Relaxed structures: Pm-3m TiTc(100) on 6H SiC(10-10)

5 cells of TiTc(100) on 1 of SiC(10-10), with [010] along [1-210]; the film is strained by −0.4% and −2.3% in the plane and +1.2% along its normal. The learned potential PET-MAD placed the film on the substrate, for up to three pairs of terminations. DFT then relaxed up to 6 Å on each side of the interface, with the rest of the substrate held and the rest of the film rigid, and the same atoms of each slab alone.

The interface (42 C, 42 Si, 20 Tc and 20 Ti atoms), relaxed in r2SCAN+rVV10:
124
Lattice="3.0743 0 0 0 15.0858 0 0 0 43.2" pbc="T T F"
Si 1.538 5.045 6.723
C 1.537 11.921 6.745
C 1.533 6.829 6.862
Si 1.532 10.199 6.991
Si 3.07 7.479 7.545
C 3.07 9.378 7.578
C 0.001 1.846 7.757
Si 3.073 0.132 7.883
Si 1.537 2.516 8.457
C 1.538 4.379 8.525
Si 1.536 12.536 8.454
C 1.537 14.413 8.484
Si 0.001 5.031 9.39
C 3.073 6.912 9.402
Si 3.073 10.065 9.417
C 3.074 11.944 9.395
Si 1.537 0.032 10.315
C 1.537 1.903 10.304
Si 1.535 7.527 10.272
C 1.536 9.428 10.275
Si 3.074 2.523 11.167
C 0.001 4.409 11.174
Si 3.074 12.567 11.165
C 3.074 14.45 11.164
Si 1.537 5.031 12.057
C 1.537 6.916 12.057
Si 1.537 10.062 12.057
C 1.537 11.948 12.057
Si 0 0.004 12.945
C 0 1.895 12.945
Si 0 7.547 12.945
C 0 9.438 12.945
Si 1.537 2.519 13.832
C 1.537 4.405 13.832
Si 1.537 12.574 13.832
C 1.537 14.459 13.832
Si 0 5.031 14.72
C 0 6.916 14.72
Si 0 10.062 14.72
C 0 11.948 14.72
Si 1.537 0.004 15.607
C 1.537 1.895 15.607
Si 1.537 7.547 15.607
C 1.537 9.438 15.607
Si 0 2.519 16.495
C 0 4.405 16.495
Si 0 12.574 16.495
C 0 14.459 16.495
Si 1.537 5.031 17.382
C 1.537 6.916 17.382
Si 1.537 10.062 17.382
C 1.537 11.948 17.382
Si 0 0.004 18.27
C 0 1.895 18.27
Si 0 7.547 18.27
C 0 9.438 18.27
Si 1.537 2.519 19.157
C 1.537 4.405 19.157
Si 1.537 12.574 19.157
C 1.537 14.459 19.157
Si 0 5.039 20.016
C 0 6.915 20.003
Si 0 10.071 20.07
C 0 11.96 20.069
Si 1.537 7.569 20.847
C 1.537 1.881 20.939
C 1.537 9.436 20.965
Si 1.537 15.069 20.963
Si 0 2.539 21.793
C 0 4.409 21.78
Si 0 12.516 21.887
C 0 14.429 21.896
Si 1.537 5.073 22.632
C 1.537 6.913 22.563
C 1.537 11.854 22.742
Si 1.537 9.949 22.832
Si 0 7.457 23.451
Si 0 0.069 23.649
C 0 1.98 23.571
C 0 9.344 23.774
Si 1.537 2.769 24.413
C 1.537 4.596 24.41
Si 1.537 12.108 24.602
C 1.537 15.011 24.9
Tc 0 5.185 25.693
Tc 0 10.492 25.734
Tc 0 13.682 25.71
Tc 0 1.488 25.83
Tc 0 7.74 25.756
Ti 1.537 3.22 27.341
Ti 1.537 0.101 27.433
Ti 1.537 9.243 27.433
Ti 1.537 12.16 27.43
Ti 1.537 6.327 27.525
Tc 3.074 1.698 28.898
Tc 3.074 4.715 28.893
Tc 3.074 10.742 28.942
Tc 3.074 13.734 28.94
Tc 3.074 7.748 28.988
Ti 1.536 0.213 30.485
Ti 1.536 3.21 30.474
Ti 1.536 6.208 30.526
Ti 1.536 9.257 30.519
Ti 1.536 12.28 30.505
Tc 3.074 1.712 32.073
Tc 3.074 4.729 32.073
Tc 3.074 7.746 32.073
Tc 3.074 10.763 32.073
Tc 3.074 13.78 32.073
Ti 1.538 0.204 33.588
Ti 1.538 3.221 33.588
Ti 1.538 6.239 33.588
Ti 1.538 9.256 33.588
Ti 1.538 12.273 33.588
Tc 0.003 1.711 35.219
Tc 0.003 4.729 35.219
Tc 0.003 7.746 35.219
Tc 0.003 10.763 35.219
Tc 0.003 13.78 35.219
Ti 1.543 0.203 36.535
Ti 1.543 3.22 36.535
Ti 1.543 6.237 36.535
Ti 1.543 9.255 36.535
Ti 1.543 12.272 36.535

The strained slab of Pm-3m TiTc(100) alone (20 Tc and 20 Ti atoms), relaxed in r2SCAN+rVV10:
40
Lattice="3.0743 0 0 0 15.0858 0 0 0 24" pbc="T T F"
Tc 3.069 1.306 6.74
Tc 3.068 7.633 6.681
Tc 3.07 14.032 6.741
Tc 3.068 5.128 6.762
Tc 3.069 10.245 6.771
Ti 1.532 3.183 8.136
Ti 1.532 12.145 8.149
Ti 1.532 9.123 8.335
Ti 1.531 0.126 8.423
Ti 1.531 6.209 8.368
Tc 3.069 1.667 9.776
Tc 3.069 4.634 9.759
Tc 3.069 10.696 9.761
Tc 3.069 13.672 9.777
Tc 3.069 7.669 9.869
Ti 1.532 3.141 11.342
Ti 1.532 12.2 11.345
Ti 1.531 0.127 11.392
Ti 1.532 6.144 11.388
Ti 1.532 9.194 11.379
Tc 3.069 1.636 12.927
Tc 3.069 4.654 12.927
Tc 3.069 7.671 12.927
Tc 3.069 10.688 12.927
Tc 3.069 13.705 12.927
Ti 1.533 0.129 14.443
Ti 1.533 3.146 14.443
Ti 1.533 6.163 14.443
Ti 1.533 9.18 14.443
Ti 1.533 12.197 14.443
Tc 3.072 1.636 16.074
Tc 3.072 4.653 16.074
Tc 3.072 7.67 16.074
Tc 3.072 10.687 16.074
Tc 3.072 13.704 16.074
Ti 1.538 0.128 17.39
Ti 1.538 3.145 17.39
Ti 1.538 6.162 17.39
Ti 1.538 9.179 17.39
Ti 1.538 12.196 17.39

The interface (42 C, 42 Si, 20 Tc and 20 Ti atoms), relaxed in r2SCAN+rVV10:
124
Lattice="3.0743 0 0 0 15.0858 0 0 0 43.2" pbc="T T F"
C 1.539 1.813 6.513
Si 1.536 0.103 6.584
Si 0 2.552 7.155
C 0.001 14.342 7.166
Si 3.072 12.49 7.264
C 3.072 4.348 7.389
Si 1.535 5.103 8.002
C 1.536 11.892 8.134
C 1.534 6.904 8.256
Si 1.535 10.034 8.276
Si 0.001 0.03 9.048
C 0.001 1.878 9.037
Si 3.071 7.5 8.973
C 3.072 9.418 9.047
Si 1.538 2.534 9.893
C 1.538 4.403 9.917
Si 1.536 12.566 9.933
C 1.538 14.433 9.889
Si 0 5.029 10.777
C 3.074 6.921 10.821
Si 3.073 10.047 10.841
C 3.074 11.932 10.795
Si 1.537 0.019 11.692
C 1.537 1.891 11.688
Si 1.536 7.52 11.682
C 1.536 9.431 11.69
Si 0 2.519 12.574
C 0 4.405 12.574
Si 0 12.574 12.574
C 0 14.459 12.574
Si 1.537 5.031 13.462
C 1.537 6.916 13.462
Si 1.537 10.062 13.462
C 1.537 11.948 13.462
Si 0 0.004 14.349
C 0 1.895 14.349
Si 0 7.547 14.349
C 0 9.438 14.349
Si 1.537 2.519 15.237
C 1.537 4.405 15.237
Si 1.537 12.574 15.237
C 1.537 14.459 15.237
Si 0 5.031 16.124
C 0 6.916 16.124
Si 0 10.062 16.124
C 0 11.948 16.124
Si 1.537 0.004 17.011
C 1.537 1.895 17.011
Si 1.537 7.547 17.011
C 1.537 9.438 17.011
Si 0 2.519 17.899
C 0 4.405 17.899
Si 0 12.574 17.899
C 0 14.459 17.899
Si 1.537 5.031 18.786
C 1.537 6.916 18.786
Si 1.537 10.062 18.786
C 1.537 11.948 18.786
C 3.069 9.431 19.647
Si 0.016 0.002 19.705
C 0.021 1.895 19.69
Si 3.071 7.544 19.656
Si 1.561 2.498 20.596
C 1.563 4.389 20.575
Si 1.531 12.594 20.563
C 1.556 14.473 20.607
Si 0.032 5.008 21.445
C 3.057 6.895 21.422
Si 3.047 10.088 21.394
C 3.063 11.965 21.434
C 1.503 9.431 22.244
Si 1.512 7.547 22.271
Si 1.585 0.003 22.446
C 1.576 1.881 22.391
C 0.062 4.356 23.245
Si 3.06 12.653 23.225
Si 0.036 2.452 23.314
C 0.056 14.505 23.333
Si 1.461 10.18 23.942
C 1.482 6.873 23.994
C 1.518 11.989 24.024
Si 1.615 5.003 24.07
C 2.97 9.447 24.781
Si 2.982 7.606 24.858
Tc 0.604 14.855 25.503
Tc 0.585 3.347 25.61
Tc 1.219 12.652 25.969
Tc 1.353 6.263 26.196
Tc 1.355 9.358 26.311
Ti 2.32 1.744 27.052
Ti 2.702 4.676 27.608
Ti 2.811 10.971 27.649
Ti 2.589 13.981 27.663
Ti 2.852 7.754 27.772
Tc 1.052 0.35 29.047
Tc 1.085 3.181 28.999
Tc 1.242 6.233 29.209
Tc 1.247 9.345 29.217
Tc 1.168 12.404 29.153
Ti 2.644 1.78 30.642
Ti 2.734 4.761 30.691
Ti 2.74 10.841 30.713
Ti 2.697 13.869 30.715
Ti 2.749 7.809 30.756
Tc 1.182 0.269 32.267
Tc 1.182 3.286 32.267
Tc 1.182 6.303 32.267
Tc 1.182 9.32 32.267
Tc 1.182 12.337 32.267
Ti 2.72 1.778 33.782
Ti 2.72 4.795 33.782
Ti 2.72 7.813 33.782
Ti 2.72 10.83 33.782
Ti 2.72 13.847 33.782
Tc 1.185 0.268 35.413
Tc 1.185 3.285 35.413
Tc 1.185 6.303 35.413
Tc 1.185 9.32 35.413
Tc 1.185 12.337 35.413
Ti 2.725 1.777 36.729
Ti 2.725 4.794 36.729
Ti 2.725 7.812 36.729
Ti 2.725 10.829 36.729
Ti 2.725 13.846 36.729

The interface (42 C, 42 Si, 20 Tc and 20 Ti atoms), relaxed in r2SCAN+rVV10:
124
Lattice="3.0743 0 0 0 15.0858 0 0 0 44.8" pbc="T T F"
Si 3.066 12.787 7.199
C 1.531 11.799 7.774
Si 1.53 9.98 8.02
C 1.536 5.955 8.521
C 3.067 9.108 8.493
Si 0.001 0.016 8.728
C 3.073 1.814 8.726
Si 3.071 7.008 8.749
Si 1.535 2.582 9.331
C 1.535 4.7 9.442
Si 1.537 12.525 9.613
C 1.538 14.396 9.554
Si 3.073 5.052 10.529
Si 3.074 9.995 10.49
C 0 11.881 10.454
C 0.001 6.914 10.606
Si 1.538 0.061 11.326
C 1.538 1.963 11.282
C 1.537 9.413 11.342
Si 1.537 7.526 11.403
Si 0 2.513 12.208
C 0.001 14.475 12.217
C 0 4.388 12.262
Si 0 12.585 12.254
Si 1.537 5.031 13.137
C 1.537 6.916 13.137
Si 1.537 10.062 13.137
C 1.537 11.948 13.137
Si 0 0.004 14.024
C 0 1.895 14.024
Si 0 7.547 14.024
C 0 9.438 14.024
Si 1.537 2.519 14.912
C 1.537 4.405 14.912
Si 1.537 12.574 14.912
C 1.537 14.459 14.912
Si 0 5.031 15.799
C 0 6.916 15.799
Si 0 10.062 15.799
C 0 11.948 15.799
Si 1.537 0.004 16.687
C 1.537 1.895 16.687
Si 1.537 7.547 16.687
C 1.537 9.438 16.687
Si 0 2.519 17.574
C 0 4.405 17.574
Si 0 12.574 17.574
C 0 14.459 17.574
Si 1.537 5.031 18.462
C 1.537 6.916 18.462
Si 1.537 10.062 18.462
C 1.537 11.948 18.462
Si 0 0.004 19.349
C 0 1.895 19.349
Si 0 7.547 19.349
C 0 9.438 19.349
Si 1.537 2.519 20.237
C 1.537 4.405 20.237
Si 1.537 12.574 20.237
C 1.537 14.459 20.237
Si 0 5.057 21.079
C 3.073 6.942 21.139
Si 0.001 10.081 21.184
C 0 11.954 21.172
C 1.537 1.868 21.961
Si 1.536 15.056 22.005
Si 1.536 7.58 22.053
C 1.538 9.463 22.117
Si 0 2.511 22.792
C 0 4.395 22.802
C 3.074 14.421 22.875
Si 3.073 12.549 23.045
Si 1.537 5.023 23.652
C 1.537 6.889 23.816
Si 1.538 10.139 23.942
C 1.535 11.978 23.983
C 0 1.83 24.499
Si 3.074 15.049 24.617
Si 0 7.49 24.829
C 0.003 9.389 24.904
C 1.536 4.295 25.326
Si 1.537 2.39 25.36
C 1.537 14.5 25.532
Si 3.072 5.069 26.176
Tc 1.53 12.689 26.346
Tc 1.557 9.636 26.524
Tc 1.532 6.797 27.039
Tc 1.534 0.566 27.163
Tc 1.535 3.635 27.398
Ti 3.073 11.227 28.125
Ti 0.001 8.281 28.473
Ti 3.069 14.108 28.456
Ti 3.071 2.081 28.778
Ti 3.071 5.257 28.793
Tc 1.537 9.781 29.911
Tc 1.532 12.665 29.947
Tc 1.534 0.559 30.169
Tc 1.534 6.779 30.152
Tc 1.534 3.677 30.256
Ti 3.071 8.253 31.619
Ti 3.071 11.223 31.559
Ti 3.07 14.194 31.639
Ti 3.071 2.149 31.737
Ti 3.071 5.219 31.742
Tc 1.534 0.662 33.232
Tc 1.534 3.679 33.232
Tc 1.534 6.696 33.232
Tc 1.534 9.714 33.232
Tc 1.534 12.731 33.232
Ti 3.072 2.172 34.748
Ti 3.072 5.189 34.748
Ti 3.072 8.206 34.748
Ti 3.072 11.223 34.748
Ti 3.072 14.24 34.748
Tc 1.537 0.662 36.379
Tc 1.537 3.679 36.379
Tc 1.537 6.696 36.379
Tc 1.537 9.713 36.379
Tc 1.537 12.73 36.379
Ti 0.003 2.171 37.695
Ti 0.003 5.188 37.695
Ti 0.003 8.205 37.695
Ti 0.003 11.222 37.695
Ti 0.003 14.239 37.695
